Relaxed structures: P4/mmm MnAl(201) on P-3m1 CaMg2Bi2(10-11)

4 cells of MnAl(201) on 2 of CaMg2Bi2(10-11), with [12-2] along [2-1-1-3]; the film is strained by +1.8% and −4.5% in the plane and +1.5% along its normal. The learned potential PET-MAD placed the film on the substrate, for up to three pairs of terminations. DFT then relaxed up to 6 Å on each side of the interface, with the rest of the substrate held and the rest of the film rigid, and the same atoms of each slab alone.

The interface (36 Al, 28 Bi, 14 Ca, 28 Mg and 36 Mn atoms), relaxed in r2SCAN+rVV10:
142
Lattice="2.367 8.6799 0 -9.4682 0 0 0 0 50.4" pbc="T T F"
Mg -4.74 2.019 7.39
Mg -0.006 2.019 7.39
Bi -7.107 3.544 7.694
Bi -2.373 3.544 7.694
Ca -4.738 5.809 8.253
Ca -0.004 5.809 8.253
Bi -7.106 8.034 8.329
Bi -2.372 8.034 8.329
Mg -7.106 0.822 9.202
Mg -2.372 0.822 9.202
Mg -7.1 3.849 10.619
Mg -2.366 3.849 10.619
Bi -4.736 5.39 11.434
Bi -0.001 5.39 11.434
Ca -7.101 7.703 11.677
Ca -2.366 7.703 11.677
Bi -7.101 1.271 12.086
Bi -2.367 1.271 12.086
Mg -4.734 2.792 12.821
Mg 0 2.792 12.821
Mg -4.734 5.819 14.3
Mg 0 5.819 14.3
Bi -7.101 7.34 15.036
Bi -2.367 7.34 15.036
Ca -7.101 0.934 15.367
Ca -2.367 0.934 15.367
Bi -4.734 3.208 15.699
Bi 0 3.208 15.699
Mg -7.101 4.729 16.435
Mg -2.367 4.729 16.435
Mg -7.101 7.755 17.914
Mg -2.367 7.755 17.914
Bi -7.101 0.596 18.649
Bi -2.367 0.596 18.649
Ca -4.734 2.87 18.981
Ca 0 2.87 18.981
Bi -7.101 5.144 19.313
Bi -2.367 5.144 19.313
Mg -4.734 6.665 20.048
Mg 0 6.665 20.048
Mg -7.101 1.012 21.528
Mg -2.367 1.012 21.528
Bi -4.734 2.533 22.263
Bi 0 2.533 22.263
Ca -7.101 4.807 22.595
Ca -2.367 4.807 22.595
Bi -4.734 7.081 22.927
Bi 0 7.081 22.927
Mg -7.101 8.602 23.662
Mg -2.367 8.602 23.662
Mg -4.734 2.949 25.141
Mg 0 2.949 25.141
Bi -7.101 4.469 25.877
Bi -2.367 4.469 25.877
Ca -4.747 6.732 26.203
Ca 0.023 6.766 26.213
Bi 0.063 0.355 26.511
Bi -4.761 0.292 26.596
Mg -2.379 1.776 27.147
Mg -7.046 1.897 27.382
Mg -7.342 4.869 28.748
Mg -2.247 4.955 28.767
Bi -4.88 6.226 29.52
Bi -0.025 6.609 29.63
Mg -4.738 3.414 29.655
Ca -7.004 8.613 29.675
Bi -2.251 2.147 30.011
Ca -2.742 8.332 30.407
Bi -7.197 2.238 30.459
Mg 0.001 4.137 31.202
Mn -6.147 4.456 32.104
Mn -2.543 0.129 32.176
Mn -4.416 2.281 32.22
Mn 1.48 6.659 32.175
Al -3.502 4.706 32.728
Al -5.289 6.901 32.662
Al 0.017 0.359 32.833
Al -1.735 2.565 32.879
Mn -6.833 0.573 33.372
Mn -8.664 2.715 33.512
Mn -2.744 7.047 33.485
Mn -1.002 4.882 33.608
Al -4.26 0.663 34.167
Al -6.066 2.86 34.199
Al -7.857 5.013 34.15
Al -0.165 7.178 34.184
Mn -5.249 5.207 34.7
Mn -1.683 0.827 34.784
Mn -3.47 3.015 34.763
Mn -7.028 7.329 34.78
Al -8.57 0.985 35.438
Al -4.456 7.515 35.43
Al -0.908 3.149 35.499
Al -2.701 5.336 35.475
Mn -5.991 1.144 36.118
Mn -7.782 3.314 36.121
Mn -0.089 5.478 36.13
Mn -1.87 7.659 36.119
Al -5.185 3.487 36.749
Al -3.406 1.31 36.759
Al -6.96 5.639 36.753
Al 0.723 7.809 36.764
Mn -0.822 1.451 37.435
Mn -2.608 3.632 37.445
Mn -4.385 5.806 37.43
Mn -6.15 7.971 37.421
Al -7.704 1.619 38.075
Al -0.011 3.788 38.075
Al -1.786 5.958 38.075
Al -3.561 8.129 38.075
Mn -5.136 1.766 38.733
Mn -6.911 3.936 38.733
Mn 0.782 6.106 38.733
Mn -0.994 8.276 38.733
Al -2.568 1.913 39.391
Al -4.343 4.083 39.391
Al -6.119 6.253 39.391
Al 1.574 8.423 39.391
Mn 0 2.06 40.049
Mn -1.776 4.23 40.049
Mn -3.551 6.4 40.049
Mn -5.326 8.57 40.049
Al -5.125 0.038 40.707
Al -6.901 2.208 40.707
Al 0.792 4.378 40.707
Al -0.983 6.548 40.707
Mn -2.557 0.185 41.365
Mn -4.333 2.355 41.365
Mn -6.108 4.525 41.365
Mn 1.585 6.695 41.365
Al 0.01 0.332 42.024
Al -1.765 2.502 42.024
Al -3.54 4.672 42.024
Al -5.315 6.842 42.024
Mn -6.89 0.479 42.682
Mn -8.665 2.65 42.682
Mn -0.972 4.819 42.682
Mn -2.748 6.989 42.682
Al -4.322 0.627 43.34
Al -6.097 2.797 43.34
Al -7.873 4.967 43.34
Al -0.18 7.137 43.34

The strained slab of P4/mmm MnAl(201) alone (36 Al and 36 Mn atoms), relaxed in r2SCAN+rVV10:
72
Lattice="2.367 8.6799 0 -9.4682 0 0 0 0 25.6" pbc="T T F"
Mn -4.429 1.961 7.217
Mn -6.205 4.131 7.217
Mn 1.488 6.301 7.217
Mn -0.287 8.471 7.217
Al -0.048 0.042 7.8
Al -1.823 2.212 7.8
Al -3.599 4.382 7.8
Al -5.374 6.551 7.8
Mn -6.849 0.305 8.315
Mn -8.624 2.475 8.315
Mn -0.931 4.645 8.315
Mn -2.707 6.815 8.315
Al -4.244 0.41 9.27
Al -6.019 2.58 9.27
Al -7.794 4.75 9.27
Al -0.101 6.92 9.27
Mn -1.673 0.573 9.917
Mn -3.449 2.743 9.917
Mn -5.224 4.913 9.917
Mn -6.999 7.083 9.917
Al -8.545 0.746 10.431
Al -0.852 2.916 10.431
Al -2.627 5.086 10.431
Al -4.402 7.256 10.431
Mn -5.971 0.875 11.168
Mn -7.747 3.045 11.168
Mn -0.054 5.215 11.168
Mn -1.829 7.385 11.168
Al -3.386 1.036 11.85
Al -5.162 3.206 11.85
Al -6.937 5.376 11.85
Al 0.756 7.546 11.85
Mn -0.774 1.213 12.461
Mn -2.549 3.383 12.461
Mn -4.324 5.553 12.461
Mn -6.1 7.723 12.461
Al -7.655 1.363 13.129
Al 0.037 3.533 13.129
Al -1.738 5.703 13.129
Al -3.513 7.873 13.129
Mn -5.088 1.511 13.787
Mn -6.863 3.681 13.787
Mn 0.83 5.851 13.787
Mn -0.945 8.021 13.787
Al -2.52 1.658 14.445
Al -4.295 3.828 14.445
Al -6.07 5.998 14.445
Al 1.623 8.168 14.445
Mn 0.048 1.805 15.103
Mn -1.727 3.975 15.103
Mn -3.502 6.145 15.103
Mn -5.278 8.315 15.103
Al -6.852 1.952 15.762
Al 0.841 4.122 15.762
Al -0.934 6.292 15.762
Al -2.71 8.462 15.762
Mn -4.284 2.1 16.42
Mn -6.059 4.27 16.42
Mn 1.633 6.44 16.42
Mn -0.142 8.61 16.42
Al -9.409 0.077 17.078
Al -1.716 2.247 17.078
Al -3.492 4.417 17.078
Al -5.267 6.587 17.078
Mn -6.841 0.224 17.736
Mn -8.617 2.394 17.736
Mn -0.924 4.564 17.736
Mn -2.699 6.734 17.736
Al -4.274 0.372 18.394
Al -6.049 2.542 18.394
Al -7.824 4.712 18.394
Al -0.131 6.881 18.394

The interface (36 Al, 28 Bi, 14 Ca, 28 Mg and 36 Mn atoms), relaxed in r2SCAN+rVV10:
142
Lattice="2.367 8.6799 0 -9.4682 0 0 0 0 50.4" pbc="T T F"
Mg -4.74 2.019 7.144
Mg -0.006 2.019 7.144
Bi -7.107 3.544 7.447
Bi -2.373 3.544 7.447
Ca -4.738 5.809 8.007
Ca -0.004 5.809 8.007
Bi -7.106 8.034 8.082
Bi -2.372 8.034 8.082
Mg -7.106 0.822 8.955
Mg -2.372 0.822 8.955
Mg -7.1 3.849 10.373
Mg -2.366 3.849 10.373
Bi -4.736 5.39 11.187
Bi -0.001 5.39 11.187
Ca -7.101 7.703 11.43
Ca -2.366 7.703 11.43
Bi -7.101 1.271 11.839
Bi -2.367 1.271 11.839
Mg -4.734 2.792 12.574
Mg 0 2.792 12.574
Mg -4.734 5.819 14.053
Mg 0 5.819 14.053
Bi -7.101 7.34 14.789
Bi -2.367 7.34 14.789
Ca -7.101 0.934 15.121
Ca -2.367 0.934 15.121
Bi -4.734 3.208 15.453
Bi 0 3.208 15.453
Mg -7.101 4.729 16.188
Mg -2.367 4.729 16.188
Mg -7.101 7.755 17.667
Mg -2.367 7.755 17.667
Bi -7.101 0.596 18.403
Bi -2.367 0.596 18.403
Ca -4.734 2.87 18.734
Ca 0 2.87 18.734
Bi -7.101 5.144 19.066
Bi -2.367 5.144 19.066
Mg -4.734 6.665 19.802
Mg 0 6.665 19.802
Mg -7.101 1.012 21.281
Mg -2.367 1.012 21.281
Bi -4.734 2.533 22.016
Bi 0 2.533 22.016
Ca -7.101 4.807 22.348
Ca -2.367 4.807 22.348
Bi -4.734 7.081 22.68
Bi 0 7.081 22.68
Mg -7.101 8.602 23.416
Mg -2.367 8.602 23.416
Mg -4.734 2.949 24.895
Mg 0 2.949 24.895
Bi -7.101 4.469 25.63
Bi -2.367 4.469 25.63
Ca -4.728 6.725 26.03
Ca 0.027 6.763 25.971
Bi -4.755 0.312 26.325
Bi 0.048 0.337 26.341
Mg -2.387 1.81 26.935
Mg -7.063 1.893 27.081
Mg -2.271 4.984 28.363
Mg -7.037 4.97 28.549
Bi 0.047 6.575 29.312
Bi -4.667 6.3 29.483
Ca -9.177 0.034 29.701
Bi -2.183 2.22 29.745
Ca -2.427 8.662 29.785
Bi -6.977 2.439 30.09
Mg 0.034 3.934 30.585
Mg -2.873 4.721 31.247
Al -3.622 1.911 32.196
Al -5.508 4.131 32.198
Al -7.224 6.226 32.222
Al 0.412 8.44 32.249
Mn -0.407 5.999 32.651
Mn -6.275 1.673 32.759
Mn -8.001 3.863 32.909
Mn -2.125 8.254 32.91
Al -4.751 7.997 33.327
Al -8.925 1.532 33.418
Al -1.17 3.677 33.434
Al -2.93 5.964 33.603
Mn -3.759 3.608 34.071
Mn 2.156 7.921 34.088
Mn -2.011 1.395 34.193
Mn -5.575 5.742 34.179
Al -4.566 1.279 34.816
Al -6.328 3.412 34.815
Al 1.33 5.594 34.802
Al -0.429 7.732 34.806
Mn -7.177 1.079 35.404
Mn 0.516 3.239 35.452
Mn -1.236 5.405 35.484
Mn -3.037 7.627 35.497
Al -0.295 0.916 36.088
Al -2.075 3.1 36.09
Al -3.838 5.268 36.098
Al -5.622 7.446 36.087
Mn -2.875 0.773 36.778
Mn -4.633 2.957 36.767
Mn -6.416 5.121 36.779
Mn 1.27 7.278 36.765
Al -5.461 0.634 37.419
Al -7.225 2.786 37.405
Al 0.472 4.953 37.417
Al -1.31 7.128 37.419
Mn -8.049 0.462 38.06
Mn -0.356 2.631 38.06
Mn -2.131 4.801 38.06
Mn -3.907 6.971 38.06
Al -1.149 0.314 38.719
Al -2.924 2.484 38.719
Al -4.699 4.654 38.719
Al -6.474 6.824 38.719
Mn -3.716 0.167 39.377
Mn -5.492 2.337 39.377
Mn -7.267 4.507 39.377
Mn 0.426 6.677 39.377
Al -6.284 0.02 40.035
Al -8.06 2.19 40.035
Al -0.367 4.36 40.035
Al -2.142 6.53 40.035
Mn -1.159 2.042 40.693
Mn -2.935 4.212 40.693
Mn -4.71 6.382 40.693
Mn -6.485 8.552 40.693
Al -3.727 1.895 41.351
Al -5.502 4.065 41.351
Al -7.278 6.235 41.351
Al 0.415 8.405 41.351
Mn -6.295 1.748 42.009
Mn -8.07 3.918 42.009
Mn -0.377 6.088 42.009
Mn -2.153 8.258 42.009
Al -8.863 1.601 42.667
Al -1.17 3.771 42.667
Al -2.945 5.941 42.667
Al -4.721 8.111 42.667
Mn -1.963 1.453 43.325
Mn -3.738 3.623 43.325
Mn -5.513 5.793 43.325
Mn -7.288 7.963 43.325

The strained slab of P4/mmm MnAl(201) alone (36 Al and 36 Mn atoms), relaxed in r2SCAN+rVV10:
72
Lattice="2.367 8.6799 0 -9.4682 0 0 0 0 25.6" pbc="T T F"
Al -3.438 1.988 7.31
Al -5.211 4.159 7.31
Al -6.988 6.328 7.31
Al 0.707 8.499 7.31
Mn -6.04 1.759 7.861
Mn -7.811 3.927 7.862
Mn -0.122 6.099 7.861
Mn -1.894 8.267 7.862
Al -8.688 1.564 8.403
Al -0.992 3.735 8.408
Al -2.771 5.904 8.403
Al -4.543 8.075 8.408
Mn -1.764 1.465 9.237
Mn -3.536 3.633 9.238
Mn -5.315 5.805 9.237
Mn -7.087 7.973 9.238
Al -4.348 1.295 9.872
Al -6.12 3.466 9.874
Al -7.899 5.635 9.872
Al -0.202 7.806 9.874
Mn -6.963 1.122 10.502
Mn 0.733 3.289 10.503
Mn -1.046 5.462 10.502
Mn -2.817 7.629 10.503
Al -0.068 0.975 11.169
Al -1.841 3.146 11.169
Al -3.618 5.315 11.169
Al -5.391 7.486 11.169
Mn -2.652 0.818 11.844
Mn -4.425 2.987 11.844
Mn -6.203 5.158 11.844
Mn 1.492 7.326 11.844
Al -5.244 0.656 12.471
Al -7.018 2.826 12.472
Al 0.674 4.996 12.471
Al -1.1 7.166 12.472
Mn -7.833 0.502 13.129
Mn -0.14 2.672 13.129
Mn -1.915 4.842 13.129
Mn -3.69 7.012 13.129
Al -0.932 0.355 13.787
Al -2.708 2.525 13.787
Al -4.483 4.695 13.787
Al -6.258 6.865 13.787
Mn -3.5 0.208 14.445
Mn -5.276 2.378 14.445
Mn -7.051 4.548 14.445
Mn 0.642 6.718 14.445
Al -6.068 0.06 15.103
Al -7.843 2.23 15.103
Al -0.151 4.4 15.103
Al -1.926 6.57 15.103
Mn -0.943 2.083 15.762
Mn -2.718 4.253 15.762
Mn -4.494 6.423 15.762
Mn -6.269 8.593 15.762
Al -3.511 1.936 16.42
Al -5.286 4.106 16.42
Al -7.062 6.276 16.42
Al 0.631 8.446 16.42
Mn -6.079 1.788 17.078
Mn -7.854 3.958 17.078
Mn -0.161 6.128 17.078
Mn -1.937 8.299 17.078
Al -8.647 1.641 17.736
Al -0.954 3.811 17.736
Al -2.729 5.981 17.736
Al -4.505 8.151 17.736
Mn -1.746 1.494 18.394
Mn -3.522 3.664 18.394
Mn -5.297 5.834 18.394
Mn -7.072 8.004 18.394
